Relaxed structures from a DFT study of TaF5 adsorbed on fluorinated monoclinic HfO2(-111), with 18.3 F per nm²

They can include metastable forms and reference structures, such as a clean host or a free molecule. Learned potentials proposed many of the starting structures, and made any amorphous part.

A slab (F53Hf36O48Ta), relaxed in r2SCAN+rVV10 with the first 48 atoms held:
138
Lattice="11.8704 0 0 -4.9449 11.0328 0 0 0 32" pbc="T T F"
F 9.338 1.95 5.002
F 3.736 5.632 5
F -1.868 9.308 5
F 0.893 5.012 5.549
F 6.496 1.331 5.55
F 7.156 8.689 5.55
F 2.478 2.905 5.79
F 8.741 6.584 5.793
F 3.136 10.257 5.793
F -0.059 2.375 5.91
F 6.208 6.051 5.912
F 0.603 9.726 5.913
F 7.902 3.656 6.112
F 2.297 7.333 6.113
F -3.308 11.009 6.113
F 10.588 0.273 6.436
F 4.982 3.952 6.436
F -0.624 7.63 6.437
O 4.238 0.622 6.831
Hf 9.644 2.478 6.787
O -1.368 4.301 6.831
Hf 4.039 6.155 6.787
O 4.898 7.978 6.832
Hf -1.566 9.832 6.787
Hf 6.326 0.195 7.047
Hf 0.721 3.875 7.045
Hf 6.986 7.552 7.046
Hf 3.796 2.488 7.232
Hf -1.809 6.166 7.234
Hf 4.457 9.844 7.234
F 8.348 0.873 7.5
F 2.743 4.551 7.499
F -2.862 8.229 7.502
Hf 0.484 0.349 7.714
Hf 6.749 4.027 7.713
Hf 1.143 7.705 7.713
F 1.806 2.053 7.871
O 5.873 2.157 7.941
F 8.072 5.729 7.873
O 0.267 5.835 7.941
F 2.467 9.407 7.875
O 6.533 9.512 7.942
O -0.677 2.062 8.205
O 5.588 5.74 8.205
O -0.017 9.419 8.206
O 8.494 3.226 8.455
O 2.889 6.904 8.455
O -2.716 10.583 8.455
O 3.816 2.91 9.175
O -1.791 6.598 9.164
O 4.472 10.269 9.19
O 6.62 0.216 9.516
O 0.999 3.877 9.477
O 7.257 7.563 9.488
O 0.207 0.253 9.821
O 6.483 3.921 9.819
O 0.874 7.613 9.817
Hf 5.486 1.979 10.11
Hf -0.094 5.65 10.083
Hf 6.155 9.337 10.13
O 4.202 0.423 10.246
O -1.401 4.102 10.247
Hf -0.286 2.316 10.295
Hf 5.973 5.991 10.288
O 4.871 7.773 10.281
Hf 0.379 9.682 10.305
O 9.629 1.686 10.542
Hf 8.543 3.481 10.482
O 4.028 5.358 10.517
Hf 2.921 7.139 10.51
Hf -2.68 10.825 10.514
O -1.564 9.044 10.552
Hf 2.758 3.804 10.729
Hf -2.859 7.49 10.705
Hf 8.38 0.102 10.755
O 1.765 1.851 10.977
O 8.031 5.525 10.981
O 2.434 9.201 11.002
O 1.632 5.573 11.323
O -3.954 9.264 11.334
O 7.256 1.906 11.382
O -1.183 6.521 11.62
O 4.452 2.857 11.668
O 5.08 10.197 11.713
O -0.245 2.624 12.332
O 5.993 6.201 12.342
O 0.451 10.034 12.338
O 2.624 0.051 12.617
O 8.856 3.681 12.593
O 3.259 7.33 12.582
O -3.233 7.29 12.833
F 0.158 0.094 12.923
O 2.365 3.636 12.856
F 0.788 7.457 12.883
O 3.036 10.973 12.953
Hf 1.483 1.784 13.06
F 6.412 3.718 13.118
Hf 7.74 5.447 13.076
Hf 2.154 9.096 13.083
F -0.11 4.924 13.297
F 6.237 8.543 13.333
F 5.561 1.343 13.491
Hf 7.66 1.962 13.525
Hf -1.173 6.968 13.554
Hf 4.39 3.318 13.673
Hf 1.915 5.636 13.721
Hf -3.611 9.264 13.743
Hf 5.178 10.642 13.73
O 9.666 1.523 13.82
O -1.518 8.858 13.84
O 3.972 5.214 13.96
Hf 4.862 6.999 14.023
Hf -0.717 10.705 14.048
Hf -1.38 3.352 14.051
F 3.982 9.036 14.211
F -2.351 5.469 14.335
F 3.198 1.799 14.373
F 0.313 2.114 14.68
F 6.631 5.887 14.687
F 0.996 9.505 14.667
F 8.326 3.379 14.869
F 2.63 7.154 14.872
F 0.156 6.576 14.987
F 6.713 10.148 14.983
F -2.732 10.662 14.966
F 1.757 4.472 15.213
F 8.245 8.054 15.217
F 7.289 1.06 15.337
F 5.355 3.146 15.319
F 4.613 0.195 15.826
F -1.025 3.895 15.812
F 5.125 7.495 15.827
F 4.49 10.837 15.752
F 2.414 9.817 16.808
F 9.157 1.987 17.005
Ta 8.122 0.443 17.182
F 6.674 1.219 17.988
F 4.095 10.88 18.649

A slab (F53Hf36O48Ta), relaxed in r2SCAN+rVV10 with the first 48 atoms held:
138
Lattice="11.8704 0 0 -4.9449 11.0328 0 0 0 32" pbc="T T F"
F 9.338 1.95 5.002
F 3.736 5.632 5
F -1.868 9.308 5
F 0.893 5.012 5.549
F 6.496 1.331 5.55
F 7.156 8.689 5.55
F 2.478 2.905 5.79
F 8.741 6.584 5.793
F 3.136 10.257 5.793
F -0.059 2.375 5.91
F 6.208 6.051 5.912
F 0.603 9.726 5.913
F 7.902 3.656 6.112
F 2.297 7.333 6.113
F -3.308 11.009 6.113
F 10.588 0.273 6.436
F 4.982 3.952 6.436
F -0.624 7.63 6.437
O 4.238 0.622 6.831
Hf 9.644 2.478 6.787
O -1.368 4.301 6.831
Hf 4.039 6.155 6.787
O 4.898 7.978 6.832
Hf -1.566 9.832 6.787
Hf 6.326 0.195 7.047
Hf 0.721 3.875 7.045
Hf 6.986 7.552 7.046
Hf 3.796 2.488 7.232
Hf -1.809 6.166 7.234
Hf 4.457 9.844 7.234
F 8.348 0.873 7.5
F 2.743 4.551 7.499
F -2.862 8.229 7.502
Hf 0.484 0.349 7.714
Hf 6.749 4.027 7.713
Hf 1.143 7.705 7.713
F 1.806 2.053 7.871
O 5.873 2.157 7.941
F 8.072 5.729 7.873
O 0.267 5.835 7.941
F 2.467 9.407 7.875
O 6.533 9.512 7.942
O -0.677 2.062 8.205
O 5.588 5.74 8.205
O -0.017 9.419 8.206
O 8.494 3.226 8.455
O 2.889 6.904 8.455
O -2.716 10.583 8.455
O 3.809 2.92 9.164
O -1.792 6.6 9.187
O 4.48 10.266 9.168
O 6.603 0.194 9.46
O 0.989 3.89 9.484
O 7.274 7.559 9.507
O 0.215 0.251 9.815
O 6.476 3.933 9.811
O 0.871 7.609 9.818
Hf 5.503 1.966 10.076
Hf -0.12 5.664 10.123
Hf 6.175 9.325 10.094
O 4.204 0.421 10.229
Hf -0.292 2.318 10.284
O -1.401 4.095 10.275
Hf 5.978 5.997 10.295
O 4.866 7.781 10.271
Hf 0.371 9.672 10.29
O 9.637 1.678 10.521
Hf 8.522 3.455 10.498
O 4.032 5.367 10.54
Hf 2.925 7.148 10.513
Hf -2.679 10.835 10.515
O -1.569 9.047 10.558
Hf 8.349 0.13 10.699
Hf 2.743 3.81 10.706
Hf -2.839 7.487 10.765
O 1.735 1.865 10.995
O 8.044 5.511 10.987
O 2.434 9.209 10.98
O 7.237 1.889 11.299
O 1.648 5.583 11.337
O -3.951 9.269 11.355
O 4.436 2.847 11.621
O 5.102 10.222 11.632
O -1.199 6.506 11.705
O 6.032 6.285 12.333
O 0.43 10.012 12.328
O -0.281 2.585 12.357
O 2.676 0.122 12.588
O 8.879 3.605 12.597
O 3.264 7.381 12.649
O 2.393 3.618 12.832
F 0.783 7.519 12.797
O 3.052 11.005 12.842
F 0.18 0.085 12.945
F 6.445 3.741 12.894
O -3.242 7.3 12.913
Hf 7.755 5.441 13.044
Hf 1.493 1.788 13.098
Hf 2.15 9.147 13.062
F 5.524 1.252 13.325
F 6.152 8.605 13.316
F -0.02 4.889 13.381
Hf 4.472 3.266 13.56
Hf 5.109 10.637 13.572
Hf 7.562 1.924 13.736
Hf 2.033 5.604 13.709
Hf -1.082 6.994 13.698
Hf -3.685 9.261 13.76
O 4.114 5.145 13.861
O -1.59 8.878 13.878
O 9.668 1.48 13.974
Hf -1.404 3.316 13.973
Hf -0.741 10.696 14.003
F -2.284 5.348 14.136
Hf 4.906 6.995 14.078
F 3.253 1.846 14.397
F 3.893 9.189 14.368
F 0.322 2.254 14.717
F 6.636 5.802 14.675
F 0.986 9.456 14.667
F 8.423 3.338 14.945
F 0.564 6.612 14.873
F -2.891 10.775 14.88
F 5.853 2.899 14.987
F 2.964 6.948 15.004
F 6.424 10.269 15.023
F 7.412 0.759 15.226
F 1.938 4.417 15.205
F 7.988 8.189 15.285
F 4.532 0.154 15.797
F -1.604 6.9 15.812
F 5.333 7.605 15.81
F -1.078 4.123 15.865
F 8.536 5.249 16.74
Ta -1.604 5.561 17.367
F 0.237 5.814 17.389
F -1.613 4.144 18.539
F -2.024 6.876 18.567
